Relaxed crystal structures

Rb2ZnS2 (Ibam), relaxed in r2SCAN+rVV10:
{"group": "Ibam", "cell": {"a": 6.886, "b": 13.117, "c": 6.239}, "sites": [["Rb", "8j", 0.1657, 0.353, 0], ["Zn", "4a", 0, 0, 0.25], ["S", "8j", 0.1805, 0.0985, 0]]}

Na2ZnS2 (Ibam), relaxed in r2SCAN+rVV10:
{"group": "Ibam", "cell": {"a": 6.342, "b": 11.116, "c": 5.815}, "sites": [["Na", "8j", 0.154, 0.3581, 0], ["Zn", "4a", 0, 0, 0.25], ["S", "8j", 0.2148, 0.1124, 0]]}

Na2PbS2 (P-3m1), relaxed in r2SCAN+rVV10:
{"group": "P-3m1", "cell": {"a": 4.422, "c": 7.105}, "sites": [["Pb", "1a", 0, 0, 0], ["S", "2d", "1/3", "2/3", 0.2347], ["Na", "2d", "1/3", "2/3", 0.636]]}

Li2CdS2 (P-3m1), relaxed in r2SCAN+rVV10:
{"group": "P-3m1", "cell": {"a": 3.944, "c": 6.352}, "sites": [["Cd", "1a", 0, 0, 0], ["S", "2d", "1/3", "2/3", 0.2431], ["Li", "2d", "1/3", "2/3", 0.6321]]}

Li2PbS2 (P-3m1), relaxed in r2SCAN+rVV10:
{"group": "P-3m1", "cell": {"a": 4.101, "c": 6.857}, "sites": [["Pb", "1a", 0, 0, 0], ["S", "2d", "1/3", "2/3", 0.2655], ["Li", "2d", "1/3", "2/3", 0.6239]]}

Li2SnS2 (P-3m1), relaxed in r2SCAN:
{"group": "P-3m1", "cell": {"a": 4.089, "c": 6.764}, "sites": [["Sn", "1a", 0, 0, 0], ["S", "2d", "1/3", "2/3", 0.2604], ["Li", "2d", "1/3", "2/3", 0.6261]]}

K2PbS2 (P-3m1), relaxed in r2SCAN+rVV10:
{"group": "P-3m1", "cell": {"a": 4.772, "c": 7.411}, "sites": [["Pb", "1a", 0, 0, 0], ["S", "2d", "1/3", "2/3", 0.1986], ["K", "2d", "1/3", "2/3", 0.6476]]}

Na2HgS2 (Ibam), relaxed in r2SCAN:
{"group": "Ibam", "cell": {"a": 6.832, "b": 10.78, "c": 6.551}, "sites": [["Na", "8j", 0.1419, 0.3615, 0], ["Hg", "4a", 0, 0, 0.25], ["S", "8j", 0.2345, 0.1148, 0]]}

Na2CdS2 (P-3m1), relaxed in r2SCAN:
{"group": "P-3m1", "cell": {"a": 4.253, "c": 6.78}, "sites": [["Cd", "1a", 0, 0, 0], ["S", "2d", "1/3", "2/3", 0.2104], ["Na", "2d", "1/3", "2/3", 0.643]]}

Na2PbS2 (P-3m1), relaxed in r2SCAN:
{"group": "P-3m1", "cell": {"a": 4.442, "c": 7.145}, "sites": [["Pb", "1a", 0, 0, 0], ["S", "2d", "1/3", "2/3", 0.2347], ["Na", "2d", "1/3", "2/3", 0.6366]]}
